Relaxed structures from a DFT study of the aqueous equilibrium [Zr(HPO4)(OH)2(H2O)3] ⇌ [Zr(HPO4)(OH)3(H2O)2]⁻ + H⁺; ligand, in any protonation state: phosphate

They can include metastable forms and fragments. Learned potentials proposed many of the starting structures.

A dissolved species (9 H, 9 O, 1 P and 1 Zr atoms, singlet), relaxed in B3LYP-D4 in a continuum of water:
20
pbc="F F F"
Zr 0.353 0.736 0.841
O 0.602 -1.16 0.031
P 0.599 -1.848 -1.379
O 1.313 -0.935 -2.357
O 1.014 -3.281 -1.308
O -0.979 -1.766 -1.834
O -1.62 0.476 -0.353
O -1.051 -0.04 2.424
O -0.194 2.639 0.899
O 1.782 0.737 2.199
O 1.487 1.222 -0.996
H 2.308 0.021 2.582
H -1.614 -0.271 -0.996
H 1.302 2.045 -1.475
H -0.667 3.24 0.308
H -0.703 -0.526 3.19
H -1.508 -2.507 -1.493
H 1.488 0.442 -1.664
H -2.023 1.24 -0.793
H -1.889 -0.465 2.172

A dissolved species (7 H, 8 O, 1 P and 1 Zr atoms, singlet), relaxed in B3LYP-D4 in a continuum of water:
17
pbc="F F F"
Zr -0.708 -0.264 -0.31
O -0.513 -0.819 1.75
P 0.113 0.514 2.284
O 0.125 1.321 0.952
O 1.634 0.208 2.704
O -0.537 1.14 3.461
O -2.606 0.253 -0.424
O -0.391 1.089 -2.092
O 1.558 -0.513 -0.733
O -0.757 -2.121 -0.964
H 1.865 -1.105 -1.439
H -0.195 -2.906 -0.916
H -3.358 -0.083 -0.931
H -1.028 1.8 -2.275
H 2.162 -0.201 1.996
H 2.146 0.261 -0.74
H 0.49 1.426 -2.325

A dissolved species (9 H, 9 O, 1 P and 1 Zr atoms, singlet), relaxed in B3LYP-D4 in a continuum of water:
20
pbc="F F F"
Zr 0.662 -0.409 -0.974
O -0.445 1.242 -0.153
P -1.808 1.402 0.532
O -2.346 2.779 0.635
O -1.657 0.718 1.995
O -2.804 0.405 -0.177
O 2.361 0.728 0.101
O -1.179 -1.237 -1.338
O 1.053 0.465 -2.714
O 1.875 -1.967 -1.1
O 0.322 -1.198 1.233
H 2.117 1.397 0.763
H 1.113 -1.304 1.786
H 0.669 1.261 -3.107
H 2.236 -2.657 -0.529
H -1.345 -2.182 -1.199
H -2.294 -0.33 -0.67
H -1.316 1.325 2.675
H -0.307 -0.657 1.755
H 3.093 0.219 0.485

A dissolved species (9 H, 9 O, 1 P and 1 Zr atoms, singlet), relaxed in B3LYP-D4 in a continuum of water:
20
pbc="F F F"
Zr 0.605 -0.322 -0.982
O -0.518 1.271 -0.076
P -1.886 1.381 0.609
O -2.431 2.746 0.793
O -1.739 0.611 2.028
O -2.871 0.425 -0.168
O 2.302 0.794 0.122
O -1.227 -1.123 -1.427
O 1.022 0.622 -2.677
O 1.829 -1.876 -1.125
O 0.28 -1.213 1.182
H 2.058 1.46 0.786
H 1.065 -1.366 1.731
H 1.847 0.754 -3.165
H 2.166 -2.565 -0.538
H -1.396 -2.076 -1.382
H -2.354 -0.273 -0.706
H -1.426 1.18 2.752
H -0.353 -0.707 1.733
H 3.027 0.276 0.51

A dissolved species (9 H, 9 O, 1 P and 1 Zr atoms, singlet), relaxed in B3LYP-D4 in a continuum of water:
20
pbc="F F F"
Zr 0.344 0.217 0.538
O -0.85 -1.393 1.438
P -2.223 -1.028 0.805
O -1.788 0.226 -0.006
O -2.617 -2.189 -0.242
O -3.384 -0.882 1.72
O 2.382 1.114 -0.139
O 0.2 1.526 2.025
O 1.804 -0.98 1.275
O 0.477 -0.949 -1.458
O -0.075 1.994 -0.921
H 2.564 1.441 -1.036
H -0.337 2.331 2.041
H 0.453 2.179 -1.714
H 1.529 -1.793 1.723
H 0.003 -0.626 -2.241
H -1.926 -2.368 -0.903
H -1 1.95 -1.215
H 3.105 0.501 0.079
H 1.339 -1.27 -1.769

A dissolved species (11 H, 10 O, 1 P and 1 Zr atoms, singlet), relaxed in B3LYP-D4 in a continuum of water:
23
pbc="F F F"
Zr -0.734 -0.113 -0.535
O 0.235 -1.609 0.557
P 1.581 -1.888 1.287
O 2.717 -1.194 0.552
O 1.779 -3.332 1.622
O 1.308 -1.041 2.675
O -0.784 2.24 -0.705
O -1.261 -1.689 -1.696
O -0.202 0.913 1.546
O 1.416 0.413 -0.968
O -1.012 0.633 -2.709
O -2.592 0.069 0.177
H 2.096 -0.941 3.235
H -1.589 2.644 -1.07
H -0.613 2.692 0.137
H -1.155 -2.567 -1.303
H -0.977 1.181 2.065
H 0.339 0.338 2.139
H 2.062 -0.14 -0.399
H 1.713 1.336 -0.958
H -0.473 1.364 -3.054
H -0.957 -0.091 -3.355
H -2.897 0.78 0.759

A dissolved species (11 H, 10 O, 1 P and 1 Zr atoms, singlet), relaxed in B3LYP-D4 in a continuum of water:
23
pbc="F F F"
Zr -0.091 0.19 0.281
O 0.218 -1.887 0.532
P -1.257 -2.376 0.154
O -1.816 -3.36 1.141
O -1.914 -0.932 0.243
O -1.268 -2.815 -1.309
O -0.804 1.058 1.954
O 1.631 0.263 1.848
O -0.417 -0.367 -1.982
O 0.957 2.126 -0.406
O -1.636 1.685 -0.655
O 2.007 -0.317 -0.769
H -1.758 1.191 2.051
H 2.256 -0.48 1.864
H 1.283 0.352 2.751
H -0.745 -1.319 -1.974
H 0.421 -0.376 -2.472
H 0.429 2.938 -0.344
H 1.841 2.339 -0.064
H -1.901 1.397 -1.545
H -2.461 1.768 -0.148
H 2.808 0.176 -0.53
H 2.215 -1.255 -0.621

A dissolved species (9 H, 9 O, 1 P and 1 Zr atoms, singlet), relaxed in B3LYP-D4 in a continuum of water:
20
pbc="F F F"
Zr 0.504 -0.055 -0.443
O 1.411 -1.027 1.305
P 1.022 0.034 2.373
O 2.107 0.571 3.233
O 0.273 1.039 1.452
O -0.057 -0.629 3.371
O 0.875 -1.908 -1.177
O 2.109 0.932 -1.065
O -0.751 1.877 -0.825
O -0.326 -0.13 -2.615
O -1.592 -0.841 0.155
H 2.313 1.873 -0.972
H -2.041 -1.472 -0.432
H -1.07 0.374 -2.981
H 1.223 -2.565 -0.558
H -1.625 1.845 -1.247
H -2.27 -0.212 0.452
H -0.823 -1.018 2.915
H -0.877 2.347 0.017
H -0.404 -1.035 -2.959

A dissolved species (11 H, 10 O, 1 P and 1 Zr atoms, singlet), relaxed in B3LYP-D4 in a continuum of water:
23
pbc="F F F"
Zr 0.268 0.485 -0.162
O -1.195 0.284 1.442
P -0.211 0.112 2.64
O 1.133 0.315 1.894
O -0.473 0.94 3.848
O -0.285 -1.431 3.102
O -1.482 -0.811 -1.134
O 2.183 -0.039 -0.624
O 0.496 0.587 -2.477
O -1.545 1.813 -0.977
O 0.731 2.446 0.01
O 0.446 -2.01 0.458
H -0.079 -2.005 2.334
H -1.229 -1.457 -1.813
H -2.021 -1.298 -0.489
H 2.744 -0.309 0.117
H 1.218 0.055 -2.85
H -0.258 0.508 -3.083
H -1.273 2.688 -1.297
H -2.091 1.417 -1.674
H 1.587 2.641 0.418
H 1.377 -2.283 0.405
H -0.038 -2.649 -0.089

A dissolved species (7 H, 8 O, 1 P and 1 Zr atoms, singlet), relaxed in B3LYP-D4 in a continuum of water:
17
pbc="F F F"
Zr 1.035 -0.028 0.25
O -2.23 -1.382 -1.711
P -1.552 0.049 -1.974
O -1.743 0.502 -3.372
O -2.224 1.059 -0.955
O -0.109 -0.176 -1.497
O 1.78 0.135 2.397
O 2.521 1.045 -0.48
O -0.58 0.931 1.045
O 1.617 -1.914 0.347
H -3.122 -1.472 -2.087
H -1.719 1.074 -0.073
H 1.314 0.658 3.07
H 2.191 -0.619 2.851
H 2.526 2.006 -0.6
H -0.912 0.766 1.94
H 1.207 -2.634 0.85

A dissolved species with 12 outer waters (33 H, 21 O, 1 P and 1 Zr atoms, singlet), relaxed in B3LYP-D4 in a continuum of water:
56
pbc="F F F"
Zr 1.154 0.014 0.702
O 0.734 -1.705 2.027
P -0.807 -1.753 1.844
O -0.94 -0.679 0.717
O -1.255 -3.163 1.263
O -1.618 -1.515 3.076
O 2.679 1.223 -0.531
O 0.691 1.482 1.984
O 2.99 -0.403 1.528
O 1.4 -1.424 -1.076
O 0.051 1.348 -0.854
H 2.46 1.474 -1.441
H -0.232 1.84 1.959
H 0.332 2.312 -0.881
H 2.983 -1.085 2.215
H 1.011 -1.071 -1.921
H -0.773 -3.447 0.417
H -0.93 1.373 -0.772
H 3.608 0.879 -0.543
H 2.343 -1.695 -1.291
O -3.388 0.543 3.201
H -3.949 0.333 2.418
H -2.733 -0.197 3.212
O -2.761 1.422 -0.833
H -3.104 2.056 -1.48
H -2.692 0.554 -1.306
O 1.925 3.865 1.612
H 2.885 3.74 1.575
H 1.554 2.963 1.809
O -2.165 -1.09 -1.664
H -1.507 -0.997 -2.379
H -1.637 -1.035 -0.829
O 0.142 -0.238 -3.117
H 0.576 0.015 -3.945
H 0.134 0.562 -2.545
O -1.913 2.412 1.817
H -2.186 2.159 0.915
H -2.431 1.794 2.392
O 4.968 -0.133 -0.142
H 5.828 0.182 0.174
H 4.395 -0.307 0.66
O -3.875 -2.608 -0.033
H -3.15 -2.929 0.536
H -3.397 -2.237 -0.803
O 0.751 3.904 -0.849
H 1.4 4.113 -1.538
H 1.245 3.98 0.009
O -4.696 -0.022 0.812
H -4.119 0.545 0.262
H -4.435 -0.94 0.57
O 3.891 -2.168 -1.613
H 4.445 -1.479 -1.175
H 4.095 -2.098 -2.559
O 0.037 -3.824 -0.904
H -0.565 -3.855 -1.664
H 0.552 -2.99 -1.021

A dissolved species with 12 outer waters (33 H, 21 O, 1 P and 1 Zr atoms, singlet), relaxed in B3LYP-D4 in a continuum of water:
56
pbc="F F F"
Zr 0.376 -0.336 0.855
O -0.9 -1.724 2.018
P -2.195 -1.584 1.176
O -1.645 -0.642 0.06
O -2.587 -2.98 0.543
O -3.4 -1.058 1.898
O 2.327 0.748 0.501
O -0.02 1.209 2.131
O 1.739 -1.421 1.928
O 1 -1.664 -0.881
O -0.01 1.184 -0.865
H 2.332 1.687 0.214
H 0.624 1.402 2.828
H 0.603 1.956 -0.873
H 1.354 -2.208 2.341
H 0.792 -1.305 -1.785
H -1.843 -3.404 0.004
H -0.93 1.584 -0.807
H 3.229 0.352 0.367
H 1.95 -1.995 -0.914
O -2.362 2.431 -0.719
H -3.039 2 -0.14
H -2.717 2.315 -1.633
O -2.479 -0.828 -2.565
H -2.257 -0.762 -1.606
H -1.599 -0.803 -2.99
O 1.67 3.27 -0.318
H 0.914 3.643 0.206
H 1.972 3.962 -0.924
O 0.247 -0.38 -3.113
H 0.862 -0.128 -3.818
H 0.19 0.389 -2.501
O 4.252 -1.195 2.811
H 4.55 -2.081 3.063
H 3.298 -1.305 2.532
O -3.364 1.697 -3.172
H -2.866 1.993 -3.948
H -3.067 0.763 -3.015
O 3.478 -2.545 -0.963
H 4.037 -1.814 -0.602
H 3.789 -2.686 -1.87
O -0.59 3.711 1.129
H -0.421 2.829 1.547
H -1.259 3.502 0.447
O 4.709 -0.457 0.289
H 4.753 -0.732 1.245
H 5.526 0.024 0.089
O -2.398 1.024 3.598
H -1.559 1.127 3.095
H -2.849 0.298 3.121
O -0.608 -3.949 -0.878
H 0.015 -3.185 -0.873
H -0.138 -4.664 -0.423
O -4.356 1.275 0.797
H -5.073 1.047 0.187
H -4.059 0.412 1.176

A dissolved species with 12 outer waters (33 H, 21 O, 1 P and 1 Zr atoms, singlet), relaxed in B3LYP-D4 in a continuum of water:
56
pbc="F F F"
Zr 0.331 -1.309 -1.278
O -1.312 0.088 -0.838
P -2.591 -0.088 -0.008
O -3.647 0.953 -0.205
O -2.132 -0.149 1.521
O -3.151 -1.528 -0.306
O 1.443 0.36 -0.205
O -1.204 -2.66 -1.526
O 0.648 -0.551 -3.061
O 1.896 -2.569 -1.197
O 0.056 -1.934 0.965
H 0.974 0.736 0.584
H 0.852 -2.028 1.546
H 0.599 0.322 -3.513
H 1.951 -3.354 -0.614
H -1.036 -3.553 -1.141
H -2.435 -2.097 -0.796
H -1.401 0.517 1.729
H -0.633 -1.472 1.476
H 2.336 0.05 0.093
O -0.366 3.811 0.736
H -1.268 4.176 0.89
H -0.402 3.469 -0.188
O -4.302 2.492 1.965
H -4.082 1.888 1.213
H -3.879 2.088 2.738
O -3.366 3.38 -1.519
H -3.525 2.498 -1.11
H -3.292 3.977 -0.744
O 2.362 -2.405 2.28
H 2.557 -2.213 3.21
H 2.996 -1.876 1.735
O -2.995 4.654 0.985
H -3.499 3.938 1.453
H -3.324 5.495 1.338
O 0.408 1.978 -4.152
H 1.262 2.429 -4.231
H 0.005 2.332 -3.318
O 1.909 -4.64 0.718
H 2.586 -5.33 0.772
H 2.121 -3.991 1.427
O -0.729 2.648 -1.77
H -1.654 2.999 -1.822
H -0.861 1.732 -1.435
O -0.047 1.421 1.842
H -0.184 2.361 1.517
H 0.345 1.491 2.726
O 3.665 -1.064 0.325
H 4.605 -0.924 0.062
H 3.254 -1.658 -0.347
O -0.611 -5.127 -0.357
H -1.24 -5.309 0.358
H 0.251 -4.984 0.095
O 6.29 -0.659 -0.41
H 6.543 0.278 -0.394
H 6.922 -1.091 0.187

A dissolved species with 12 outer waters (33 H, 21 O, 1 P and 1 Zr atoms, singlet), relaxed in B3LYP-D4 in a continuum of water:
56
pbc="F F F"
Zr 0.538 -0.458 -1.214
O -0.712 1.246 -0.851
P -2.211 1.41 -0.563
O -2.716 2.814 -0.68
O -2.493 0.812 0.886
O -2.983 0.429 -1.519
O 1.855 0.659 0.219
O -1.128 -1.174 -2.161
O 1.643 0.108 -2.747
O 1.547 -2.226 -0.891
O -0.446 -1.183 0.802
H 1.495 1.4 0.788
H 0.177 -1.267 1.583
H 2.627 0.16 -2.777
H 1.295 -2.799 -0.151
H -1.306 -2.14 -2.263
H -2.339 -0.316 -1.851
H -2.136 1.366 1.658
H -1.19 -0.609 1.076
H 2.549 0.188 0.747
O 4.42 0.025 -2.663
H 4.802 0.801 -2.226
H 4.451 -0.691 -1.984
O 0.94 2.672 1.682
H 1.562 2.928 2.38
H 0.085 2.502 2.146
O -1.445 -3.923 -2.309
H -0.511 -4.068 -2.585
H -1.429 -3.988 -1.326
O -2.969 4.394 3.12
H -3.525 4.415 3.914
H -3.599 4.29 2.359
O -1.442 -3.787 0.467
H -0.816 -4.368 0.925
H -1.089 -2.879 0.601
O 1.267 -1.456 2.806
H 2.171 -1.307 2.442
H 1.273 -2.362 3.15
O 1.265 -3.959 -2.993
H 1.451 -3.331 -2.249
H 1.773 -4.757 -2.784
O 3.664 -0.802 1.6
H 4.036 -1.295 0.826
H 4.411 -0.366 2.038
O 4.204 -1.982 -0.776
H 4.65 -2.831 -0.91
H 3.225 -2.16 -0.874
O -4.519 4.032 0.919
H -5.252 3.416 1.073
H -3.895 3.545 0.323
O -1.499 2.186 2.854
H -1.483 1.691 3.687
H -2.04 3.011 3.027
O -2.435 4.239 -3.017
H -3.222 4.034 -3.544
H -2.546 3.713 -2.191

A dissolved species with 12 outer waters (35 H, 22 O, 1 P and 1 Zr atoms, singlet), relaxed in B3LYP-D4 in a continuum of water:
59
pbc="F F F"
Zr 0.568 0.133 0.512
O -0.404 -1.661 1.509
P -1.745 -1.651 0.742
O -1.588 -0.329 -0.062
O -1.749 -2.863 -0.304
O -2.987 -1.774 1.566
O 2.3 0.517 -1.167
O -0.281 1.124 2.071
O 2.179 -0.752 1.465
O 0.615 -1.67 -1.061
O -0.135 1.717 -0.947
H 1.955 0.321 -2.063
H -1.153 0.876 2.438
H 0.517 2.338 -1.369
H 2.031 -1.665 1.771
H 0.663 -1.322 -1.985
H -0.937 -2.782 -0.855
H -0.73 1.39 -1.664
H 3.089 -0.054 -1.028
H 1.385 -2.29 -0.963
O 1.937 1.97 0.964
H 2.414 2.242 0.164
H 1.462 2.766 1.312
O 2.697 -3.356 -0.717
H 2.949 -3.95 -1.44
H 3.44 -2.716 -0.604
O -1.798 0.387 -2.69
H -2.593 0.971 -2.729
H -1.89 -0.1 -1.841
O -3.228 1.835 0.327
H -2.633 2.591 0.449
H -2.621 1.067 0.189
O 1.636 3.339 -2.159
H 2.436 2.788 -2.133
H 1.866 4.133 -1.652
O 1.439 -3.668 1.813
H 1.858 -3.71 0.93
H 0.658 -3.084 1.686
O 0.237 3.715 2.144
H -0.138 2.79 2.19
H -0.325 4.186 1.51
O -4.008 2.004 -2.34
H -3.904 2.919 -2.645
H -3.808 2.033 -1.373
O 0.774 -0.279 -3.397
H 0.919 -0.693 -4.261
H -0.162 0.022 -3.382
O 2.781 0.463 3.861
H 2.56 0.049 2.99
H 2.123 1.167 3.96
O -5.126 -3.294 0.753
H -4.78 -3.9 0.08
H -4.344 -2.758 1.026
O -2.986 0.64 2.987
H -3.073 -0.268 2.618
H -3.261 1.203 2.238
O 4.211 -1.164 -0.168
H 5.104 -0.96 0.148
H 3.581 -0.982 0.588

A dissolved species with 12 outer waters (35 H, 22 O, 1 P and 1 Zr atoms, singlet), relaxed in B3LYP-D4 in a continuum of water:
59
pbc="F F F"
Zr 0.106 -0.217 0.225
O -1.298 -1.867 0.876
P -2.588 -1.303 0.248
O -2.063 0.069 -0.26
O -2.974 -2.192 -1.031
O -3.806 -1.258 1.12
O 2.053 -0.282 -1.207
O -0.453 0.615 2.023
O 1.341 -1.679 1.033
O -0.358 -1.49 -1.732
O -0.047 1.55 -1.176
H 1.83 -0.225 -2.148
H -1.338 0.455 2.417
H 0.769 2.088 -1.343
H 0.848 -2.333 1.551
H -0.515 -0.885 -2.499
H -2.187 -2.243 -1.616
H -0.409 1.296 -2.066
H 2.597 -1.102 -1.107
H 0.32 -2.16 -2.016
O 1.831 1.299 0.893
H 2.502 0.8 1.426
H 1.488 2.013 1.483
O -3.556 0.991 -3.743
H -3.795 1.662 -4.401
H -3.692 1.425 -2.863
O -3.724 1.942 -1.191
H -3.052 1.309 -0.82
H -3.377 2.829 -1.015
O 5.404 -1.666 1.075
H 4.783 -1.176 1.659
H 5.945 -0.981 0.655
O 3.277 -0.449 2.407
H 2.8 -0.198 3.229
H 2.613 -1.03 1.947
O -2.974 0.278 3.248
H -2.873 -0.283 4.032
H -3.384 -0.307 2.568
O 2.285 2.945 -1.281
H 2.448 2.385 -0.49
H 2.9 2.614 -1.953
O -0.926 0.505 -3.489
H -1.889 0.682 -3.675
H -0.444 0.702 -4.306
O 0.394 3.112 2.367
H -0.091 2.242 2.355
H 0.661 3.24 3.29
O 1.441 -3.383 -2.446
H 2.236 -3.214 -1.897
H 1.742 -3.289 -3.363
O 1.216 0.194 4.189
H 0.616 0.346 3.414
H 1.208 1.033 4.674
O 3.295 -2.619 -0.511
H 2.592 -2.44 0.168
H 4.135 -2.36 -0.067
O -5.675 0.733 0.49
H -5.074 -0.001 0.745
H -5.113 1.279 -0.098

A dissolved species (8 H, 9 O, 1 P and 1 Zr atoms, charge -1, singlet), relaxed in B3LYP-D4 in a continuum of water:
19
pbc="F F F"
Zr 0.54 1.098 -0.392
O 1.194 -0.753 0.373
P 0.653 -2.192 0.642
O -0.176 -2.651 -0.542
O -0.469 -1.969 1.831
O 1.719 -3.111 1.153
O 1.246 2.258 1.096
O -1.245 0.59 1.085
O -0.781 2.393 -1.195
O 2.074 1.305 -1.669
O -0.599 -0.394 -1.751
H 0.796 2.462 1.927
H -2.144 0.662 0.728
H 2.099 1.854 -2.465
H -1.593 2.213 -1.687
H -1.534 -0.214 -1.932
H -0.071 -1.903 2.715
H -1.17 -0.315 1.466
H -0.539 -1.335 -1.382

A dissolved species (6 H, 8 O, 1 P and 1 Zr atoms, charge -1, singlet), relaxed in B3LYP-D4 in a continuum of water:
16
pbc="F F F"
Zr 0.547 0.035 0.889
O -1.023 -1.311 0.079
P -2.076 -0.207 -0.221
O -1.357 1.028 0.398
O -3.48 -0.46 0.201
O -2.098 0.009 -1.821
O 1.908 -1.404 0.551
O 0.733 0.371 -1.551
O 0.256 -0.198 2.854
O 1.573 1.759 0.942
H -1.187 0.17 -2.143
H 1.863 -2.191 -0.007
H 1.066 1.248 -1.802
H 1.324 -0.264 -1.988
H 0.257 -1.032 3.345
H 1.693 2.448 0.275

A dissolved species (6 H, 8 O, 1 P and 1 Zr atoms, charge -1, singlet), relaxed in B3LYP-D4 in a continuum of water:
16
pbc="F F F"
Zr -0.775 0.897 -0.13
O 1.08 0.349 0.903
P 1.843 -0.982 0.827
O 0.795 -2.11 1.253
O 3.088 -1.125 1.624
O 2.16 -1.215 -0.72
O 0.389 0.413 -1.76
O -2.438 1.205 -1.144
O -0.668 2.695 0.776
O -1.433 -0.769 0.885
H -0.148 -1.765 1.138
H 1.525 -0.67 -1.288
H -0.033 0.282 -2.621
H -3.176 1.039 -1.739
H 0.062 2.934 1.365
H -2.274 -1.178 0.631

A dissolved species (8 H, 9 O, 1 P and 1 Zr atoms, charge -1, singlet), relaxed in B3LYP-D4 in a continuum of water:
19
pbc="F F F"
Zr 0.595 -0.905 0.747
O 0.542 1.108 0.116
P -0.287 1.913 -0.934
O -1.743 1.932 -0.513
O 0.002 1.393 -2.325
O 0.303 3.419 -0.911
O 2.582 -1.202 0.627
O 0.487 -1.112 -1.579
O -0.011 -2.831 0.797
O 0.499 -0.489 2.708
O -1.723 -0.544 0.474
H 0.307 -0.237 -2.035
H 0.09 3.905 -0.097
H 3.078 -1.437 -0.169
H -0.134 -1.759 -1.95
H -0.856 -3.192 0.496
H 0.479 0.385 3.121
H -2.283 -0.742 1.241
H -1.925 0.393 0.188

A dissolved species (8 H, 9 O, 1 P and 1 Zr atoms, charge -1, singlet), relaxed in B3LYP-D4 in a continuum of water:
19
pbc="F F F"
Zr 0.203 1.083 0.638
O 0.241 0.467 -1.374
P 0.14 -0.85 -2.209
O -0.024 -2.005 -1.22
O 1.224 -0.98 -3.232
O -1.24 -0.713 -3.06
O -1.121 2.559 0.343
O 0.009 0.845 2.631
O -1.432 -0.611 0.603
O 1.91 2.14 0.621
O 1.514 -0.905 0.757
H 2.812 1.796 0.671
H -0.395 0.125 3.134
H -1.717 2.948 0.997
H -1.097 -1.331 0.002
H 1.524 -1.345 1.622
H -2.03 -0.644 -2.499
H 1.109 -1.549 0.121
H -1.628 -1.03 1.455

A dissolved species (8 H, 9 O, 1 P and 1 Zr atoms, charge -1, singlet), relaxed in B3LYP-D4 in a continuum of water:
19
pbc="F F F"
Zr 0.156 0.855 -0.003
O 0.552 -1.129 -0.879
P -0.402 -2.328 -0.999
O 0.113 -3.563 -1.648
O -1.677 -1.793 -1.801
O -0.897 -2.652 0.479
O 2.117 0.57 1.255
O -0.506 -0.381 1.584
O 1.494 1.721 -1.236
O -0.473 2.486 1.018
O -1.502 0.75 -1.236
H -0.305 3.402 0.755
H 2.026 0.355 2.197
H -2.288 1.286 -1.06
H 2.456 1.809 -1.253
H -1.104 -0.003 2.244
H -0.83 -1.801 1.053
H -1.775 -0.794 -1.655
H 2.845 1.209 1.185

A dissolved species (6 H, 8 O, 1 P and 1 Zr atoms, charge -1, singlet), relaxed in B3LYP-D4 in a continuum of water:
16
pbc="F F F"
Zr -0.433 1.071 -0.117
O -0.628 -0.97 -0.317
P 0.134 -2.341 -0.353
O -0.07 -2.962 1.138
O 1.616 -2.067 -0.557
O -0.52 -3.318 -1.278
O -2.295 1.422 0.361
O 0.428 1.941 1.485
O 1.753 0.494 -0.539
O -0.299 2.144 -1.806
H 0.362 -2.437 1.831
H -3.19 1.537 0.696
H -0.106 2.479 2.087
H 1.847 -0.521 -0.544
H 2.44 0.847 0.047
H -1.037 2.68 -2.131

A dissolved species (8 H, 9 O, 1 P and 1 Zr atoms, charge -1, singlet), relaxed in B3LYP-D4 in a continuum of water:
19
pbc="F F F"
Zr 0.283 -0.617 -0.555
O -1.216 -0.098 0.848
P -1.906 1.264 1.202
O -0.816 2.262 1.589
O -3.033 1.118 2.182
O -2.555 1.734 -0.209
O 1.243 -1.747 1.264
O 2.069 -0.476 -1.52
O -0.797 0.532 -1.852
O -0.289 -2.446 -1.083
O 1.262 1.1 0.612
H -1.976 1.426 -0.961
H 1.688 -2.593 1.09
H 1.846 -1.237 1.83
H 2.321 -1.16 -2.158
H -0.422 0.92 -2.656
H -0.105 -3.343 -0.776
H 0.536 1.681 1.031
H 1.866 1.679 0.122

A dissolved species with 12 outer waters (32 H, 21 O, 1 P and 1 Zr atoms, charge -1, singlet), relaxed in B3LYP-D4 in a continuum of water:
55
pbc="F F F"
Zr 1.662 -1.198 0.8
O 1.419 0.746 0
P 0.528 1.427 -1.071
O -0.945 1.192 -0.725
O 0.901 0.937 -2.462
O 0.857 2.98 -1.008
O 3.583 -1.435 0.335
O 1.188 -1.702 -1.419
O 1.123 -3.103 1.19
O 1.922 -0.487 2.689
O -0.641 -0.858 0.972
H 1.158 -0.904 -1.991
H 0.744 3.359 -0.071
H 3.991 -1.427 -0.56
H 0.332 -2.192 -1.599
H 0.231 -3.475 1.148
H 1.561 -0.891 3.49
H -1.272 -1.618 0.851
H -0.923 -0.134 0.35
O 4.657 -1.329 -2.232
H 4.302 -2.072 -2.742
H 4.225 -0.525 -2.619
O -1.145 -2.862 -1.926
H -1.621 -2.019 -2.129
H -1.509 -3.117 -1.053
O 3.496 0.953 -3.166
H 3.524 1.068 -4.127
H 2.53 0.967 -2.928
O -1.644 0.443 3.216
H -2.413 -0.066 3.512
H -1.227 -0.095 2.503
O -0.88 0.533 -4.465
H -0.199 0.697 -3.761
H -0.491 -0.147 -5.036
O -4.347 -1.547 -0.767
H -4.801 -0.835 -0.292
H -3.748 -1.09 -1.404
O 0.465 3.815 1.438
H 1.006 3.233 2.032
H -0.454 3.46 1.526
O -2.383 -0.43 -2.338
H -1.876 0.164 -1.725
H -2.053 -0.166 -3.226
O -2.39 -2.855 0.586
H -2.687 -3.415 1.318
H -3.2 -2.424 0.206
O 1.841 2.216 3.196
H 1.91 1.26 2.946
H 1.161 2.214 3.907
O -2.009 2.578 1.386
H -1.985 1.899 2.094
H -1.685 2.092 0.589
O -0.251 1.976 5.031
H -0.762 2.795 5.117
H -0.777 1.412 4.416

A dissolved species with 12 outer waters (32 H, 21 O, 1 P and 1 Zr atoms, charge -1, singlet), relaxed in B3LYP-D4 in a continuum of water:
55
pbc="F F F"
Zr 0.354 -0.607 0.282
O 0.669 1.431 -0.205
P 0.183 2.366 -1.372
O -1.332 2.491 -1.277
O 0.697 1.835 -2.694
O 0.872 3.78 -1.134
O 2.167 -1.291 0.846
O 1.039 -0.72 -1.888
O -0.49 -2.458 0.057
O -0.159 -0.157 2.199
O -1.765 -0.005 -0.464
H 1 0.154 -2.359
H 0.619 4.223 -0.262
H 2.657 -1.999 0.361
H 0.719 -1.428 -2.515
H -1.372 -2.549 -0.332
H 0.382 -0.549 2.911
H -2.528 -0.133 0.171
H -1.784 0.952 -0.757
O 0.073 -2.67 -3.441
H -0.853 -2.396 -3.254
H 0.272 -3.393 -2.808
O -3.763 -0.177 1.288
H -3.318 0.37 1.983
H -3.861 -1.057 1.681
O 3.367 -3.308 -0.602
H 3.848 -3.948 -0.057
H 2.533 -3.768 -0.866
O 0.225 4.791 1.219
H -0.69 4.414 1.273
H 0.777 4.143 1.71
O -2.187 1.389 2.848
H -1.373 0.824 2.69
H -2.251 1.518 3.806
O 1.719 2.579 2.077
H 1.288 2.132 2.822
H 1.317 2.161 1.279
O -2.216 3.554 1.093
H -1.957 3.145 0.231
H -2.205 2.811 1.738
O 1.988 -1.557 3.58
H 2.147 -1.564 2.604
H 1.7 -2.458 3.79
O -2.277 -1.363 -2.823
H -2.162 -0.924 -1.947
H -3.216 -1.588 -2.888
O 0.894 -4.271 -1.308
H 0.362 -3.658 -0.721
H 0.621 -5.171 -1.076
O -1.157 0.719 -4.442
H -0.521 1.136 -3.817
H -1.574 0 -3.923
O 3.912 0.762 1.584
H 3.272 1.467 1.808
H 3.334 0.017 1.301

A dissolved species with 12 outer waters (32 H, 21 O, 1 P and 1 Zr atoms, charge -1, singlet), relaxed in B3LYP-D4 in a continuum of water:
55
pbc="F F F"
Zr -0.554 0.695 1.249
O 0.137 -1.196 0.269
P -0.608 -2.537 0.243
O 0.058 -3.655 -0.493
O -2.042 -2.227 -0.379
O -0.855 -2.969 1.747
O 1.624 0.904 1.941
O -0.627 -0.683 2.85
O 0.164 1.778 -0.364
O -1.205 2.178 2.442
O -2.334 0.227 0.318
H -1.493 3.094 2.227
H 1.979 0.049 2.301
H -2.645 0.774 -0.438
H 1.108 1.975 -0.488
H -0.999 -0.343 3.686
H -0.855 -2.137 2.345
H -2.3 -1.254 -0.142
H 2.268 1.226 1.26
O -0.434 0.681 -2.885
H -0.903 -0.187 -2.865
H -0.233 0.932 -1.953
O 2.712 -3.274 0.744
H 2.901 -2.533 0.13
H 1.878 -3.637 0.384
O -1.745 1.106 4.875
H -1.056 1.39 5.494
H -1.562 1.61 4.039
O 3.087 1.622 -0.196
H 3.069 0.68 -0.52
H 4.018 1.886 -0.162
O -2.993 1.818 -1.945
H -2.591 2.646 -1.601
H -2.268 1.435 -2.475
O 0.564 -3.344 -3.137
H 0.695 -4.202 -3.568
H 0.431 -3.531 -2.172
O 2.068 -1.562 2.96
H 1.092 -1.463 3.023
H 2.223 -2.19 2.219
O 1.862 -0.908 -3.487
H 1.437 -1.795 -3.464
H 1.118 -0.279 -3.358
O 2.636 -0.937 -0.859
H 2.457 -0.957 -1.832
H 1.736 -0.983 -0.457
O -1.415 3.872 -0.872
H -0.75 3.143 -0.707
H -1.006 4.467 -1.518
O -2.01 4.718 1.652
H -1.381 5.399 1.935
H -1.781 4.532 0.708
O -1.726 -1.745 -3.153
H -0.967 -2.348 -3.317
H -1.984 -1.963 -2.235
